Relaxed structures: amorphous Ga17Ge16Se67

A learned potential made each cell by melting and quenching, and DFT then relaxed it at 0 K.

A cell of the glass, with its volume free (Ga16Ge16Se65), relaxed in r2SCAN+rVV10:
97
Lattice="14.2012 0 0 0 14.2012 0 0 0 14.2012" pbc="T T T"
Ga 9.791 7.986 0.013
Se 5.996 10.647 0.091
Ge 13.66 2.411 0.296
Ga 6.134 13.016 0.422
Se 11.758 6.785 0.639
Se 2.539 4.544 0.721
Se 11.919 12.895 0.866
Se 11.673 3.384 1.334
Ge 10.547 11.044 1.347
Se 8.251 13.562 1.387
Se 4.735 7.257 1.502
Se 7.939 8.269 1.515
Se 4.316 14.031 1.619
Se 0.689 1.341 2.029
Se 5.88 4.984 2.098
Ge 2.507 6.455 2.113
Se 0.799 8.025 2.084
Se 1.413 11.746 2.16
Ga 13.272 11.767 2.44
Se 12.013 9.746 2.708
Se 8.618 11.649 2.681
Se 7.248 2.534 2.844
Se 11.076 1.741 2.92
Ge 7.741 6.524 2.988
Se 9.62 5.275 3.41
Ge 1.647 9.85 3.499
Ge 13.245 1.18 3.716
Se 5.214 13.355 3.709
Se 3.528 2.525 3.789
Ga 4.713 7.95 3.902
Ge 5.642 1.385 4.233
Se 3.901 10.095 4.198
Ga 4.687 4.575 4.259
Se 2.97 6.229 4.54
Se 12.869 13.218 4.577
Ga 8.379 3.698 4.703
Se 6.73 7.31 4.997
Se 12.207 6.751 5.267
Se 9.811 9.924 5.303
Se 0.27 10.172 5.395
Se 13.993 2.225 5.784
Ga 2.344 2.058 6.017
Se 6.378 4.369 6.036
Se 10.086 2.859 6.212
Ga 0.187 13.954 6.414
Se 2.554 13.973 6.446
Se 6.173 1.972 6.479
Ge 10.631 8.103 6.523
Ga 13.894 8.18 6.539
Se 6.4 11.31 6.716
Ga 11.018 5.124 6.935
Se 9.868 13.151 6.895
Ge 8.741 11.046 7.143
Se 2.885 4.063 7.218
Se 9.134 6.54 7.376
Se 1.129 7.107 8.048
Se 5.089 7.98 8.09
Se 12.139 8.954 8.178
Se 13.702 12.872 8.398
Ga 9.235 2.355 8.503
Ge 6.212 10.006 8.717
Ge 11.44 13.339 8.684
Se 12.37 4.695 8.768
Ga 13.228 6.864 9.212
Se 8.553 9.88 9.213
Se 11.407 1.519 9.362
Se 7.936 0.482 9.451
Se 4.618 1.583 9.537
Ge 3.058 3.412 9.471
Se 8.062 4.163 9.501
Se 0.886 2.72 10.048
Ge 4.198 7.372 10.233
Se 5.09 11.399 10.299
Ga 6.792 2.427 10.466
Se 2.252 8.758 10.553
Se 10.859 12.333 10.71
Se 4.124 5.045 10.87
Ga 9.897 0.314 10.975
Se 2.128 13.248 11.005
Se 13.301 7.603 11.5
Ga 4.018 0.346 11.616
Ge 1.254 1.101 11.792
Se 5.893 7.953 11.802
Se 12.143 3.988 12.032
Se 9.31 6.606 12.132
Ge 4.91 10.075 12.305
Se 6.273 14.029 12.361
Ge 11.755 6.246 12.555
Se 2.653 9.53 12.745
Se 13.336 0.795 12.775
Se 6.534 2.17 12.836
Se 9.867 0.91 13.244
Se 2.997 1.802 13.23
Ga 10.266 3.197 13.254
Se 8.457 4.782 13.406
Se 9.957 10.196 13.416
Se 0.478 4.468 13.764

A cell of the glass, with its volume free (Ga18Ge16Se69), relaxed in r2SCAN+rVV10:
103
Lattice="14.385 0 0 0 14.385 0 0 0 14.385" pbc="T T T"
Ga 7.223 11.447 0.002
Se 0.574 11.639 0.041
Se 12.174 8.398 0.249
Ge 1.364 1.539 0.844
Se 7.513 4.848 0.808
Se 4.022 6.493 0.849
Se 6.412 9.365 0.774
Se 9.55 11.377 0.924
Se 3.898 12.832 0.996
Ga 5.065 4.345 1.052
Se 1.107 3.894 1.18
Se 11.259 4.45 1.158
Ge 13.841 9.901 1.191
Se 6.176 13.407 1.235
Se 1.177 8.332 1.398
Se 9.001 1.008 1.469
Se 13.928 0.288 1.822
Se 3.462 0.929 1.869
Ga 9.185 3.378 1.882
Ge 8.297 9.643 2.107
Ga 11.585 8.471 2.673
Se 9.359 7.747 2.927
Se 4.012 3.348 3.023
Ge 4.143 7.203 3.094
Se 12.67 10.577 3.118
Se 3.825 9.525 3.312
Se 9.724 0.065 3.486
Se 12.911 6.603 3.664
Ga 0.658 7.825 3.654
Ge 6.474 12.788 3.7
Se 5.797 2.077 3.953
Se 8.75 4.369 4.039
Se 2.216 6.045 4.237
Se 7.674 10.706 4.196
Se 6.115 6.853 4.32
Se 12.461 2.827 4.4
Se 4.378 12.726 4.651
Ga 5.672 9.172 4.791
Se 7.842 14.323 4.903
Ga 4.243 0.719 5.205
Se 1.935 1.519 5.164
Ge 10.493 3.711 5.363
Se 1.184 9.432 5.49
Ga 12.384 6.808 6.028
Se 11.537 9.095 6.219
Ga 2.043 7.253 6.397
Se 13.202 13.963 6.36
Ge 12.484 1.775 6.547
Se 10.011 1.768 6.782
Ge 1.051 0.269 6.936
Se 5.222 10.01 6.932
Se 2.006 12.483 6.935
Se 11.1 5.144 7.129
Se 3.13 4.244 7.165
Se 8.397 7.345 7.23
Ga 13.784 9.215 7.193
Se 4.919 0.677 7.512
Se 14.313 6.822 7.606
Se 6.853 4.133 7.838
Se 3.843 6.483 7.766
Ga 7.065 9.094 8.037
Se 13.789 3.057 8.07
Ge 4.831 2.929 8.196
Ga 10.13 8.619 8.231
Ga 8.266 2.43 8.555
Se 13.544 10.912 8.849
Se 0.705 1.343 9.029
Se 8.871 10.632 8.956
Se 7.711 0.187 9.09
Ge 2.601 11.993 9.133
Se 2.458 9.592 9.275
Se 4.929 12.257 9.638
Se 11.536 7.676 9.92
Se 9.837 13.998 10.007
Se 10.152 3.257 10.143
Se 6.244 8.387 10.279
Se 4.282 2.156 10.374
Ga 4.552 9.966 10.452
Ge 12.708 9.594 10.632
Ga 8.006 9.9 11.143
Se 1.444 12.727 11.069
Ge 9.771 1.321 11.615
Se 6.265 5.354 11.567
Ga 1.594 10.336 11.581
Ge 4.42 3.956 11.885
Se 2.452 5.311 11.948
Se 11.602 11.291 11.925
Se 9.832 4.79 11.957
Se 0.039 8.628 11.983
Se 7.136 12.045 12.111
Ge 4.39 12.693 12.21
Se 13.404 4.906 12.33
Se 8.981 8.387 12.649
Se 7.714 1.566 12.724
Se 1.177 1.535 12.841
Se 3.76 10.222 12.751
Se 11.751 1.419 12.892
Ga 7.576 3.94 12.947
Ge 1.001 3.888 13.183
Ge 11.622 3.753 13.368
Ga 10.549 9.875 13.529
Se 4.655 2.653 13.809
Se 13.351 13.352 14.376

A cell of the glass, with its volume free (Ga16Ge16Se65), relaxed in r2SCAN+rVV10:
97
Lattice="14.0266 0 0 0 14.0266 0 0 0 14.0266" pbc="T T T"
Se 3.992 13.843 0.347
Se 9.626 2.566 0.545
Se 3.697 4.014 0.714
Se 9.935 12.61 0.806
Ge 7.625 13.126 0.765
Se 9.499 7.72 0.92
Se 2.725 10.056 1.032
Se 13.118 0.882 1.064
Se 6.616 10.952 1.215
Ga 12.638 5.218 1.312
Ge 10.808 0.715 1.476
Ga 4.305 11.739 1.513
Ge 2.244 5.656 1.664
Se 12.407 7.617 1.829
Se 6.732 4.952 1.983
Ga 8.88 5.83 2.236
Se 10.618 3.975 2.261
Se 6.779 0.583 2.431
Se 0.453 4.512 2.697
Se 3.72 7.024 2.834
Ga 13.237 0.083 3.369
Se 0.111 11.895 3.365
Se 10.799 0.457 3.859
Se 13.587 7.582 3.87
Se 4.122 12.342 3.975
Se 5.967 9.119 4.054
Se 4.265 3.149 4.184
Ga 6.538 4.16 4.185
Ga 6.438 13.266 4.422
Se 9.193 6.934 4.514
Ga 3.785 5.552 4.687
Se 0.17 1.629 4.878
Se 11.844 4.634 4.984
Se 8.333 2.973 5.131
Se 12.226 9.065 5.098
Se 2.201 9.29 5.128
Se 8.151 11.842 5.129
Ge 4.315 10.33 5.3
Ga 11.976 2.236 5.351
Ge 13.345 11.175 5.448
Ge 7.119 7.793 5.618
Ge 9.627 4.851 5.733
Se 1.781 5.46 5.889
Se 5.879 5.788 6.041
Se 6.143 0.657 6.441
Ga 4.223 2.201 6.439
Se 11.484 12.296 6.43
Se 2.467 0.439 6.878
Ge 1.987 7.566 6.868
Se 10.635 1.459 7.164
Ga 7.401 11.144 7.287
Se 0.772 11.281 7.351
Se 7.891 8.762 7.577
Se 4.859 10.998 7.562
Ga 4.53 13.438 7.77
Se 13.858 3.379 7.871
Se 9.627 5.408 8.002
Se 13.923 7.695 7.959
Se 4.43 3.704 8.218
Se 3.81 7.476 8.362
Ge 12.844 12.149 8.382
Ge 0.946 1.378 8.681
Ge 10.358 3.199 8.698
Se 8.279 12.437 9.093
Se 12.502 3.72 9.732
Se 13.333 14.01 9.712
Se 6.647 6.099 9.789
Se 11.609 10.84 9.881
Se 8.637 2.207 9.965
Ga 4.262 2.309 10.109
Ge 0.867 7.5 10.116
Se 2.839 8.901 10.079
Se 4.665 13.893 10.094
Se 1.608 5.234 10.472
Se 1.959 1.871 10.769
Ga 7.465 4.102 10.786
Ga 6.693 12.544 10.863
Se 9.177 8.367 11.169
Se 1.547 11.103 11.288
Ge 4.829 5.966 11.421
Se 5.217 10.766 11.404
Ga 13.258 10.349 11.536
Se 13.179 7.932 11.623
Se 5.433 3.392 11.946
Se 8.999 10.34 12.417
Se 9.062 4.822 12.464
Se 7.107 0.111 12.718
Ge 0.816 5.03 12.708
Ge 8.432 6.985 12.945
Se 12.572 4.573 13.041
Ga 6.677 9.858 12.954
Se 6.143 7.485 13.417
Se 1.936 3.048 13.582
Ge 1.279 11.297 13.652
Se 1.559 6.966 13.849
Se 12.999 11.01 13.866
Se 1.739 13.677 13.869

A cell of the glass, with its volume free (Ga18Ge16Se69), relaxed in r2SCAN+rVV10:
103
Lattice="14.351 0 0 0 14.351 0 0 0 14.351" pbc="T T T"
Se 1.932 8.279 0.032
Ga 7.56 0.815 0.357
Se 3.798 5.242 0.384
Se 0.013 11.425 0.355
Ge 10.072 12.667 0.625
Se 2.387 0.134 0.743
Se 11.871 14.208 0.87
Se 5.728 2.253 1.002
Se 12.45 5.9 1.065
Se 10.697 10.5 1.514
Ge 1.998 2.297 1.813
Se 5.523 7.725 1.833
Se 8.204 13.429 1.831
Ge 3.19 11.274 2.045
Se 13.952 2.406 2.055
Se 1.775 9.214 2.222
Se 12.644 7.906 2.285
Ge 13.795 4.704 2.604
Se 1.953 13.187 2.666
Se 1.476 5.739 3.138
Se 9.526 2.938 3.223
Se 9.087 6.729 3.204
Ga 5.446 2.728 3.344
Ge 4.002 8.559 3.397
Se 11.905 10.95 3.45
Se 3.094 2.384 3.873
Ga 11.356 6.965 4.049
Se 8.009 10.681 3.964
Se 6.423 0.534 4.102
Se 4.285 10.823 4.093
Se 10.514 13.971 4.378
Ga 8.455 4.72 4.529
Se 6.102 4.567 4.62
Ge 8.66 1.317 4.652
Se 12.617 5.002 4.779
Ge 9.971 11.6 4.844
Ga 8.607 8.515 4.852
Se 3.931 6.984 5.133
Ga 0.455 6.132 5.258
Se 13.898 1.409 5.465
Se 10.902 8.384 5.99
Se 0.572 8.417 6.107
Ga 12.244 14.316 6.176
Ga 6.133 0.871 6.551
Se 13.083 11.899 6.649
Se 2.086 13.243 6.594
Se 9.533 4.721 6.691
Se 7.282 7.871 6.714
Se 8.383 1.631 6.931
Se 1.395 4.536 6.891
Ge 2.81 8.188 6.92
Se 6.127 12.846 7.032
Se 4.388 2.275 7.243
Se 9.363 11.367 7.166
Ge 9.345 6.938 7.319
Se 4.476 9.843 7.266
Ga 14.126 2.778 7.392
Ga 3.899 12.062 7.711
Ga 3.035 0.627 8.178
Ge 11.258 12.162 8.259
Ge 0.466 12.556 8.348
Se 11.39 0.219 8.487
Se 12.178 3.481 8.525
Ga 1.067 5.889 8.896
Se 3.111 7.081 8.961
Se 1.118 1.696 9.206
Se 13.44 7.221 9.178
Se 0.936 10.28 9.193
Ga 6.324 13.179 9.46
Se 9.88 7.024 9.643
Ga 13.609 0.094 9.679
Se 7.766 0.704 9.77
Se 3.825 13.334 9.842
Se 7.946 5.83 10.334
Se 11.51 10.977 10.281
Se 7.008 11.115 10.335
Ga 13.058 3.688 10.719
Se 1.151 4.334 10.845
Se 2.029 10.421 11.263
Se 13.239 12.271 11.259
Ge 13.279 6.847 11.504
Se 12.763 1.389 11.607
Se 5.515 3.276 11.648
Ge 7.067 1.518 11.836
Se 11.761 5.13 12.082
Se 5.105 7.976 12.149
Ge 7.286 7.079 12.294
Se 1.023 6.157 12.393
Ga 7.539 12.046 12.43
Se 8.887 8.849 12.591
Se 12.712 8.8 12.741
Se 9.861 12.599 12.658
Se 0.355 0.659 13.003
Se 6.069 13.962 13.039
Ge 0.502 9.785 13.052
Se 8.931 2.026 13.198
Ge 13.262 13.207 13.622
Ga 5.797 4.224 13.863
Se 7.613 10.169 14.108
Se 2.328 3.52 14.167
Se 7.631 5.723 14.195
Ga 5.305 9.14 14.216
Se 4.211 11.325 14.31

A cell of the glass, with its volume free (Ga16Ge16Se65), relaxed in r2SCAN+rVV10:
97
Lattice="14.19 0 0 0 14.19 0 0 0 14.19" pbc="T T T"
Se 14.111 1.656 0.182
Se 6.371 4.895 0.22
Ge 4.141 0.941 0.387
Ga 1.653 3.496 0.553
Se 6.158 8.708 0.618
Se 0.321 11.601 1.149
Ga 1.11 13.951 1.075
Se 10.714 3.136 1.4
Se 5.897 13.834 1.373
Se 0.084 4.86 1.726
Se 7.512 1.31 1.761
Se 3.52 2.692 1.822
Ge 12.978 2.904 1.941
Se 8.595 8.176 2.672
Se 12.162 9.206 2.7
Se 11.301 13.351 2.736
Se 3.873 10.478 2.774
Se 1.342 7.67 3.026
Ga 12.84 11.616 3.007
Ge 1.924 11.714 3.045
Se 2.365 14.007 3.102
Se 5.146 6.953 3.685
Se 13.576 2.147 4.088
Ga 3.253 8.53 4.096
Ge 10.376 8.562 4.203
Ga 14.02 8.89 4.333
Ge 6.993 8.344 4.399
Ge 11.863 0.558 4.587
Se 6.505 10.64 4.727
Se 7.619 4.265 4.779
Se 11.062 6.352 4.831
Se 0.34 11.307 4.805
Se 9.944 1.779 5.194
Se 4.031 3.207 5.413
Ga 5.577 5.211 5.558
Se 10.426 10.391 5.741
Ge 9.058 5.722 5.927
Se 1.348 5.299 5.987
Se 3.048 8.936 6.442
Ge 8.183 10.909 6.427
Se 5.484 1.701 6.548
Se 7.803 7.654 6.506
Se 13.356 8.359 6.537
Se 1.586 0.809 6.574
Se 4.096 12.227 6.566
Se 12.379 13.566 6.59
Ge 1.272 7.428 6.952
Ga 10.298 0.396 7.117
Se 8.181 13.26 7.118
Ge 3.756 0.226 7.383
Ga 3.132 4.497 7.375
Se 4.932 6.052 7.664
Se 13.224 3.377 7.965
Se 9.579 4.816 8.08
Ge 0.913 1.996 8.503
Se 7.397 10.123 8.527
Se 11.405 6.143 8.718
Ga 3.231 11.814 8.767
Se 0.873 11.18 8.85
Se 10.138 1.545 9.315
Se 2.705 3.263 9.349
Se 1.183 7.065 9.329
Ga 8.192 12.192 9.377
Se 3.728 13.958 9.712
Se 4.102 9.651 9.805
Ge 12.387 2.289 9.89
Ge 1.713 9.28 9.862
Se 10.651 7.971 9.975
Se 14.075 0.649 10.192
Se 10.517 11.903 10.163
Se 5.626 4.608 10.515
Se 7.009 6.464 10.899
Se 7.411 13.762 10.947
Ga 9.781 14.041 11.119
Se 7.891 9.402 11.561
Se 12.279 3.781 11.723
Se 8.726 3.12 12.215
Se 1.309 9.906 12.222
Ga 9.808 10.764 12.245
Se 13.581 6.597 12.334
Ge 11.373 7.638 12.257
Ga 3.827 9.895 12.267
Se 5.302 1.794 12.624
Ge 4.765 4.179 12.708
Ga 8.213 5.49 12.741
Se 2.491 4.658 12.803
Se 11.142 0.182 12.989
Se 11.84 9.801 13.035
Se 4.997 11.796 12.997
Ga 10.891 2.526 13.257
Se 2.543 13.958 13.343
Se 4.55 7.86 13.356
Ge 6.952 10.538 13.409
Se 0.63 8.016 13.657
Se 9.948 6.623 13.87
Ga 7.206 2.573 13.976
Se 8.725 11.868 14.133

A cell of the glass, with its volume free (Ga18Ge16Se69), relaxed in r2SCAN+rVV10:
103
Lattice="14.36 0 0 0 14.36 0 0 0 14.36" pbc="T T T"
Se 2.315 2.345 0.326
Se 6.086 4.319 0.267
Se 5.994 9.733 0.307
Se 9.176 2.399 0.402
Ge 9.73 8.443 0.525
Ga 10.858 5.392 0.792
Se 8.655 6.387 0.813
Se 11.96 7.721 1.039
Ga 7.497 11.391 1.076
Se 6.042 1.314 1.16
Se 12.934 1.391 1.281
Se 1.723 10.832 1.273
Se 0.011 5.376 1.466
Ga 4.773 13.678 1.555
Se 12.294 12.234 1.757
Se 9.445 10.306 2.099
Ga 13.451 3.384 2.451
Ga 2.403 1.957 2.684
Ge 9.594 2.417 2.721
Ga 6.194 4.389 2.719
Ga 14.232 11.288 2.726
Se 2.674 13.887 2.719
Se 5.881 12.03 2.89
Se 11.201 4.269 3.049
Se 6.081 6.686 3.309
Se 2.908 6.761 3.322
Ge 0.582 6.656 3.391
Se 4.167 3.281 3.772
Se 14.097 8.926 3.809
Ge 11.438 13.066 3.793
Se 9.637 0.289 3.868
Se 7.778 3.128 4.023
Se 0.538 2.483 4.114
Ge 9.232 9.728 4.482
Se 10.121 7.557 4.597
Se 5.957 13.66 4.769
Se 3.235 10.705 4.898
Se 0.321 12.176 4.94
Ga 3.563 13.036 4.915
Se 6.975 9.681 5.089
Se 13.177 13.966 5.137
Se 13.606 5.81 5.274
Ga 12.334 8.06 5.254
Se 10.686 11.411 5.406
Ga 4.608 1.65 5.457
Ga 3.457 6.309 5.615
Se 5.864 6.331 5.635
Se 2.538 0.463 6.157
Se 2.626 4.168 6.409
Se 2.348 7.774 7.217
Ga 3.066 10.286 7.226
Ge 0.107 7.01 7.25
Se 5.733 1.722 7.501
Se 8.568 4.472 7.468
Se 12.764 8.583 7.544
Ga 6.967 9.951 7.532
Se 7.558 12.318 7.617
Se 1.134 11.229 8.28
Ga 3.613 0.887 8.354
Se 4.859 9.447 8.517
Ge 2.016 4.313 8.648
Se 6.696 5.262 8.665
Se 8.745 8.808 8.732
Se 14.27 5.396 8.974
Se 10.843 13.847 9.002
Ga 9.886 4.281 9.383
Se 1.847 2.139 9.469
Se 11.878 2.99 9.479
Se 4.137 13.293 9.647
Ge 7.805 6.994 9.917
Ge 8.046 12.329 9.854
Se 3.712 5.614 10.019
Ge 2.089 12.228 10.164
Se 10.311 12.083 10.466
Ge 10.716 1.264 10.56
Se 7.091 0.202 10.672
Se 2.655 7.589 10.752
Se 0.241 13.568 10.876
Se 9.6 5.888 11.035
Se 8.526 2.122 11.098
Se 6.422 11.226 11.25
Se 13.059 7.321 11.495
Se 6.223 7.476 11.599
Se 4.778 2.49 11.823
Se 2.479 10.61 11.916
Ge 0.908 6.635 12.075
Se 1.092 4.331 12.307
Ga 3.487 4.451 12.258
Se 11.764 0.46 12.496
Ga 7.236 9.335 12.652
Ga 6.657 13.18 12.74
Se 9.644 9.405 12.761
Se 0.823 13.819 13.133
Se 12.984 10.815 13.175
Se 11.914 4.401 13.252
Ge 13.338 8.517 13.503
Ge 0.91 11.479 13.511
Se 4.316 13.378 13.498
Ge 4.351 1.483 13.88
Ge 11.47 2.23 14.027
Se 4.354 5.773 14.134
Se 1.203 7.965 14.06
Se 8.489 13.095 14.184
